Relaxed crystal structures

CsSnSb (P63mc), relaxed in HSEsol:
{"group": "P6_3mc", "cell": {"a": 4.449, "c": 13.979}, "sites": [["Cs", "2b", "1/3", "2/3", 0], ["Sn", "2a", 0, 0, 0.2088], ["Sb", "2b", "1/3", "2/3", 0.3057]]}

KSnAs (P63mc), relaxed in HSEsol:
{"group": "P6_3mc", "cell": {"a": 4.08, "c": 12.762}, "sites": [["K", "2b", "1/3", "2/3", 0], ["Sn", "2a", 0, 0, 0.219], ["As", "2b", "1/3", "2/3", 0.3214]]}

NaSnP (P63mc), relaxed in HSEsol:
{"group": "P6_3mc", "cell": {"a": 3.855, "c": 11.636}, "sites": [["Na", "2b", "1/3", "2/3", 0], ["Sn", "2a", 0, 0, 0.2227], ["P", "2b", "1/3", "2/3", 0.3342]]}

KSnP (P63mc), relaxed in HSEsol:
{"group": "P6_3mc", "cell": {"a": 3.956, "c": 12.692}, "sites": [["K", "2b", "1/3", "2/3", 0], ["Sn", "2a", 0, 0, 0.226], ["P", "2b", "1/3", "2/3", 0.3246]]}

NaSnN (P63mc), relaxed in HSEsol:
{"group": "P6_3mc", "cell": {"a": 3.294, "c": 10.839}, "sites": [["Na", "2b", "1/3", "2/3", 0], ["Sn", "2a", 0, 0, 0.2564], ["N", "2b", "1/3", "2/3", 0.3527]]}

KSnAs (R3m), relaxed in HSEsol:
{"group": "R3m", "cell": {"a": 4.069, "c": 19.309}, "sites": [["K", "3a", 0, 0, 0.5197], ["Sn", "3a", 0, 0, -0.0005], ["As", "3a", 0, 0, 0.7341]]}

RbSnP (P63mc), relaxed in HSEsol:
{"group": "P6_3mc", "cell": {"a": 3.99, "c": 13.207}, "sites": [["Rb", "2b", "1/3", "2/3", 0], ["Sn", "2a", 0, 0, 0.2276], ["P", "2b", "1/3", "2/3", 0.3214]]}

LiSiP (Imm2), relaxed in HSEsol:
{"group": "Imm2", "cell": {"a": 3.806, "b": 20.009, "c": 5.507}, "sites": [["Li", "4d", 0, 0.1863, 0.005], ["Li", "4d", 0, 0.2134, 0.5136], ["Si", "2a", 0, 0, -0.0683], ["Si", "2b", 0, 0.5, 0.6849], ["Si", "4d", 0, 0.5942, -0.0561], ["P", "4d", 0, 0.0916, 0.6928], ["P", "4d", 0, 0.6912, 0.773]]}

LiSiP (Cmcm), relaxed in HSEsol:
{"group": "Cmcm", "cell": {"a": 3.527, "b": 14.25, "c": 4.173}, "sites": [["Li", "4c", 0, 0.225, 0.25], ["Si", "4c", 0, 0.4564, 0.25], ["P", "4c", 0, 0.8595, 0.25]]}

NaSnAs (P63mc), relaxed in HSEsol:
{"group": "P6_3mc", "cell": {"a": 3.982, "c": 11.676}, "sites": [["Na", "2b", "1/3", "2/3", 0], ["Sn", "2a", 0, 0, 0.2146], ["As", "2b", "1/3", "2/3", 0.3305]]}

KSnP (P3m1), relaxed in HSEsol:
{"group": "P3m1", "cell": {"a": 3.952, "c": 6.41}, "sites": [["K", "1c", "2/3", "1/3", 0], ["Sn", "1a", 0, 0, 0.4581], ["P", "1b", "1/3", "2/3", 0.6543]]}

KSnP (R-3m), relaxed in HSEsol:
{"group": "R-3m", "cell": {"a": 3.949, "c": 38.081}, "sites": [["K", "3a", 0, 0, 0], ["K", "3b", 0, 0, 0.5], ["Sn", "6c", 0, 0, 0.7601], ["P", "6c", 0, 0, 0.3943]]}
